Relaxed structures: Pm-3m RuAl(110) on R-3c Al2O3(01-12)

6 cells of RuAl(110) on 3 of Al2O3(01-12), with [1-11] along [01-1-1]; the film is strained by −0.9% and −2.4% in the plane and +1.3% along its normal. The learned potential PET-MAD placed the film on the substrate, for up to three pairs of terminations. DFT then relaxed up to 6 Å on each side of the interface, with the rest of the substrate held and the rest of the film rigid, and the same atoms of each slab alone.

The interface (96 Al, 90 O and 36 Ru atoms), relaxed in r2SCAN+rVV10:
222
Lattice="0 5.1145 0 -14.2472 0 0 0 0 43.2" pbc="T T F"
O -11.106 1.017 7.302
O -6.357 1.017 7.302
O -1.608 1.017 7.302
O -10.264 3.575 7.304
O -5.515 3.575 7.304
O -0.766 3.575 7.304
Al -9.633 0.123 7.711
Al -4.884 0.123 7.711
Al -0.135 0.123 7.711
Al -11.737 2.68 7.711
Al -6.988 2.68 7.711
Al -2.239 2.68 7.711
O -13.317 1.597 8.217
O -8.568 1.597 8.217
O -3.819 1.597 8.217
O -12.803 4.154 8.217
O -8.053 4.154 8.217
O -3.304 4.154 8.217
Al -11.89 0.474 8.992
Al -7.141 0.474 8.992
Al -2.392 0.474 8.992
Al -14.229 3.032 8.993
Al -9.48 3.032 8.993
Al -4.731 3.032 8.993
O -11.137 2.291 9.442
O -6.388 2.291 9.442
O -1.639 2.291 9.442
O -10.233 4.849 9.442
O -5.484 4.849 9.442
O -0.735 4.849 9.442
O -12.609 0.562 10.718
O -7.86 0.562 10.718
O -3.111 0.562 10.718
O -13.511 3.118 10.719
O -8.762 3.118 10.719
O -4.013 3.118 10.719
Al -11.872 2.348 11.104
Al -7.122 2.348 11.104
Al -2.373 2.348 11.104
Al -9.499 4.905 11.105
Al -4.75 4.905 11.105
Al -0.001 4.905 11.105
O -10.418 1.233 11.812
O -5.669 1.233 11.812
O -0.92 1.233 11.812
O -10.953 3.791 11.812
O -6.203 3.791 11.812
O -1.454 3.791 11.812
Al -11.873 0.119 12.52
Al -7.124 0.119 12.52
Al -2.374 0.119 12.52
Al -9.498 2.676 12.52
Al -4.749 2.676 12.52
Al 0 2.676 12.52
O -12.6 1.909 12.875
O -7.851 1.909 12.875
O -3.102 1.909 12.875
O -13.52 4.466 12.875
O -8.771 4.466 12.875
O -4.022 4.466 12.875
O -11.145 0.206 14.221
O -6.396 0.206 14.221
O -1.647 0.206 14.221
O -10.225 2.763 14.221
O -5.476 2.763 14.221
O -0.727 2.763 14.221
Al -11.873 1.996 14.576
Al -7.124 1.996 14.576
Al -2.374 1.996 14.576
Al -9.498 4.553 14.576
Al -4.749 4.553 14.576
Al 0 4.553 14.576
O -13.327 0.881 15.284
O -8.578 0.881 15.284
O -3.829 0.881 15.284
O -12.793 3.438 15.284
O -8.044 3.438 15.284
O -3.295 3.438 15.284
Al -9.498 2.323 15.992
Al -4.749 2.323 15.992
Al 0 2.323 15.992
Al -11.873 4.881 15.992
Al -7.124 4.881 15.992
Al -2.374 4.881 15.992
O -11.145 1.556 16.347
O -6.396 1.556 16.347
O -1.647 1.556 16.347
O -10.225 4.114 16.347
O -5.476 4.114 16.347
O -0.727 4.114 16.347
O -13.52 2.411 17.693
O -8.771 2.411 17.693
O -4.022 2.411 17.693
O -12.6 4.968 17.693
O -7.851 4.968 17.693
O -3.102 4.968 17.693
Al -11.873 1.643 18.048
Al -7.124 1.643 18.048
Al -2.374 1.643 18.048
Al -9.498 4.201 18.048
Al -4.749 4.201 18.048
Al 0 4.201 18.048
O -10.416 0.524 18.75
O -5.666 0.528 18.75
O -0.918 0.533 18.75
O -10.95 3.081 18.745
O -6.201 3.084 18.75
O -1.456 3.092 18.753
Al -14.245 1.975 19.464
Al -9.491 1.961 19.45
Al -4.742 1.97 19.464
Al -11.871 4.519 19.453
Al -7.113 4.525 19.464
Al -2.379 4.537 19.471
O -12.595 1.2 19.827
O -7.849 1.196 19.83
O -3.099 1.212 19.843
O -13.515 3.768 19.829
O -8.76 3.75 19.816
O -4.021 3.767 19.842
O -10.225 2.044 21.141
O -5.459 2.031 21.145
O -0.696 2.07 21.148
O -11.127 4.566 21.133
O -6.398 4.592 21.159
O -1.658 4.641 21.154
Al -11.869 1.277 21.523
Al -7.098 1.264 21.536
Al -2.324 1.319 21.547
Al -9.478 3.819 21.503
Al -0.022 3.871 21.53
Al -4.764 3.829 21.553
O -8.575 0.131 22.253
O -13.295 0.167 22.274
O -3.811 0.152 22.337
O -12.766 2.725 22.276
O -8.075 2.693 22.257
O -3.304 2.725 22.293
Al -9.517 1.593 22.891
Al -4.764 1.62 22.934
Al -11.818 4.189 22.893
Al -14.202 1.695 22.998
Al -7.138 4.171 23.004
Al -2.353 4.222 22.975
O -11.052 0.728 23.189
O -0.775 3.396 23.21
O -6.368 0.812 23.258
O -1.57 0.858 23.281
O -5.542 3.33 23.265
O -10.27 3.267 23.366
Al -1.296 1.036 25.236
Ru -6.03 2.13 25.188
Ru -10.853 0.515 25.328
Al -10.815 3.041 25.326
Ru -1.253 3.617 25.334
Ru -8.455 3.908 25.334
Ru -3.675 0.337 25.357
Al -8.42 1.319 25.538
Ru -13.195 2.033 25.49
Al -3.633 2.893 25.501
Al -13.174 4.609 25.503
Al -6.082 4.696 25.505
Al -7.23 2.976 27.442
Ru -7.228 0.43 27.514
Ru -0.122 0.381 27.517
Al -4.861 1.258 27.452
Ru -2.451 2.026 27.5
Ru -9.632 2.157 27.52
Al -0.104 2.942 27.549
Ru -11.951 3.816 27.534
Ru -4.858 3.796 27.487
Al -2.47 4.589 27.479
Al -9.608 4.718 27.509
Al -11.968 1.243 27.564
Ru -3.667 0.388 29.613
Al -1.29 1.237 29.648
Al -8.414 1.26 29.634
Ru -13.164 2.095 29.64
Ru -6.037 2.104 29.607
Al -3.66 2.943 29.613
Ru -8.403 3.813 29.615
Ru -1.295 3.799 29.634
Al -13.162 4.653 29.637
Al -6.033 4.659 29.627
Ru -10.78 0.402 29.653
Al -10.785 2.961 29.659
Ru -7.223 0.395 31.771
Ru -0.1 0.395 31.771
Al -11.973 1.247 31.756
Al -4.85 1.247 31.756
Ru -9.598 2.1 31.771
Ru -2.474 2.1 31.771
Al -7.225 2.952 31.756
Al -0.101 2.952 31.756
Ru -11.973 3.805 31.771
Ru -4.849 3.805 31.771
Al -9.599 4.657 31.756
Al -2.475 4.657 31.756
Ru -10.787 0.392 33.868
Ru -3.663 0.392 33.868
Al -8.412 1.246 33.895
Al -1.289 1.246 33.895
Ru -13.161 2.097 33.868
Ru -6.038 2.097 33.868
Al -10.787 2.95 33.895
Al -3.663 2.95 33.895
Ru -8.412 3.802 33.868
Ru -1.289 3.802 33.868
Al -13.161 4.655 33.895
Al -6.038 4.655 33.895
Ru -7.225 0.391 36
Ru -0.102 0.391 36
Al -11.975 1.244 35.97
Al -4.851 1.244 35.97
Ru -9.6 2.095 36
Ru -2.476 2.095 36
Al -7.226 2.949 35.97
Al -0.102 2.949 35.97
Ru -11.974 3.8 36
Ru -4.851 3.8 36
Al -9.6 4.654 35.97
Al -2.477 4.654 35.97

The strained slab of Pm-3m RuAl(110) alone (36 Al and 36 Ru atoms), relaxed in r2SCAN+rVV10:
72
Lattice="0 5.1145 0 -14.2472 0 0 0 0 24" pbc="T T F"
Ru -10.708 0.405 6.692
Ru -3.583 0.404 6.692
Al -8.333 1.254 6.708
Al -1.209 1.255 6.708
Ru -13.081 2.108 6.692
Ru -5.958 2.108 6.692
Al -10.707 2.962 6.708
Al -3.584 2.961 6.708
Ru -8.332 3.811 6.691
Ru -1.209 3.812 6.692
Al -13.082 4.665 6.708
Al -5.958 4.666 6.708
Ru -7.146 0.403 8.82
Ru -0.022 0.403 8.82
Al -11.895 1.256 8.809
Al -4.771 1.255 8.809
Ru -9.52 2.108 8.82
Ru -2.397 2.108 8.82
Al -7.146 2.96 8.809
Al -0.022 2.96 8.809
Ru -11.895 3.813 8.82
Ru -4.771 3.812 8.82
Al -9.52 4.665 8.808
Al -2.397 4.665 8.809
Ru -10.707 0.403 10.927
Ru -3.583 0.403 10.927
Al -8.332 1.256 10.936
Al -1.209 1.256 10.936
Ru -13.081 2.108 10.927
Ru -5.958 2.108 10.927
Al -10.707 2.96 10.936
Al -3.583 2.96 10.936
Ru -8.333 3.813 10.927
Ru -1.209 3.813 10.927
Al -13.081 4.666 10.936
Al -5.958 4.666 10.936
Ru -7.144 0.404 13.069
Ru -0.021 0.404 13.069
Al -11.894 1.257 13.054
Al -4.771 1.257 13.054
Ru -9.519 2.109 13.069
Ru -2.395 2.109 13.069
Al -7.145 2.962 13.054
Al -0.022 2.962 13.054
Ru -11.893 3.814 13.069
Ru -4.77 3.814 13.069
Al -9.52 4.666 13.054
Al -2.396 4.666 13.054
Ru -10.707 0.402 15.166
Ru -3.584 0.402 15.166
Al -8.333 1.255 15.193
Al -1.209 1.255 15.193
Ru -13.082 2.106 15.166
Ru -5.958 2.106 15.166
Al -10.707 2.96 15.193
Al -3.584 2.96 15.193
Ru -8.333 3.811 15.166
Ru -1.209 3.811 15.166
Al -13.082 4.665 15.193
Al -5.958 4.665 15.193
Ru -7.146 0.4 17.299
Ru -0.022 0.4 17.299
Al -11.895 1.253 17.268
Al -4.772 1.253 17.268
Ru -9.52 2.105 17.299
Ru -2.397 2.105 17.299
Al -7.146 2.958 17.268
Al -0.023 2.958 17.268
Ru -11.895 3.809 17.299
Ru -4.771 3.809 17.299
Al -9.521 4.663 17.268
Al -2.397 4.663 17.268
